Relaxed surfaces of Re2BC (P-6m2)

Miller indices refer to the conventional cell with roughly a = 2.9 Å, c = 22.8 Å. A slab's termination, or an adsorbate's site, needn't be the most stable one. Unless it was free, the lattice is the bulk crystal's, which may come from another functional.

A (0001) slab with BRe2 beyond the crystal's formula (B8C7Re16), relaxed in r2SCAN:
31
Lattice="2.8721 0 0 -1.436 2.4873 0 0 0 57.3561" pbc="T T F"
Re 0 1.658 7.315
B 1.436 0.829 8.709
B 0 1.658 9.458
Re 1.436 0.829 10.945
C 0 1.658 12.38
Re 1.436 0.829 13.745
Re 0 1.658 15.878
C 1.436 0.829 17.259
Re 0 1.658 18.66
Re 1.436 0.829 20.771
C 0 1.658 22.158
Re 1.436 0.829 23.565
B 0 1.658 25.054
B 1.436 0.829 25.786
Re 0 1.658 27.269
C 1.436 0.829 28.678
Re 0 1.658 30.088
B 1.436 0.829 31.57
B 0 1.658 32.303
Re 1.436 0.829 33.791
C 0 1.658 35.198
Re 1.436 0.829 36.585
Re 0 1.658 38.696
C 1.436 0.829 40.097
Re 0 1.658 41.478
Re 1.436 0.829 43.611
C 0 1.658 44.976
Re 1.436 0.829 46.411
B 0 1.658 47.898
B 1.436 0.829 48.647
Re 0 1.658 50.041

A (0001) slab with B3Re2 beyond the crystal's formula (B8C5Re12), relaxed in r2SCAN:
25
Lattice="2.8721 0 0 -1.436 2.4873 0 0 0 47.5769" pbc="T T F"
Re 1.436 0.829 7.326
B 0 1.658 8.722
B 1.436 0.829 9.471
Re 0 1.658 10.954
C 1.436 0.829 12.387
Re 0 1.658 13.778
B 1.436 0.829 15.272
B 0 1.658 15.997
Re 1.436 0.829 17.49
C 0 1.658 18.893
Re 1.436 0.829 20.284
Re 0 1.658 22.399
C 1.436 0.829 23.788
Re 0 1.658 25.178
Re 1.436 0.829 27.293
C 0 1.658 28.683
Re 1.436 0.829 30.087
B 0 1.658 31.58
B 1.436 0.829 32.305
Re 0 1.658 33.799
C 1.436 0.829 35.19
Re 0 1.658 36.623
B 1.436 0.829 38.106
B 0 1.658 38.855
Re 1.436 0.829 40.251

A (0001) slab with CRe4 beyond the crystal's formula (B4C5Re12), relaxed in r2SCAN:
21
Lattice="2.8721 0 0 -1.436 2.4873 0 0 0 44.3596" pbc="T T F"
Re 1.436 0.829 7.325
Re 0 1.658 9.353
C 1.436 0.829 10.787
Re 0 1.658 12.136
Re 1.436 0.829 14.273
C 0 1.658 15.654
Re 1.436 0.829 17.069
B 0 1.658 18.559
B 1.436 0.829 19.294
Re 0 1.658 20.771
C 1.436 0.829 22.18
Re 0 1.658 23.588
B 1.436 0.829 25.066
B 0 1.658 25.8
Re 1.436 0.829 27.29
C 0 1.658 28.705
Re 1.436 0.829 30.086
Re 0 1.658 32.224
C 1.436 0.829 33.573
Re 0 1.658 35.007
Re 1.436 0.829 37.035
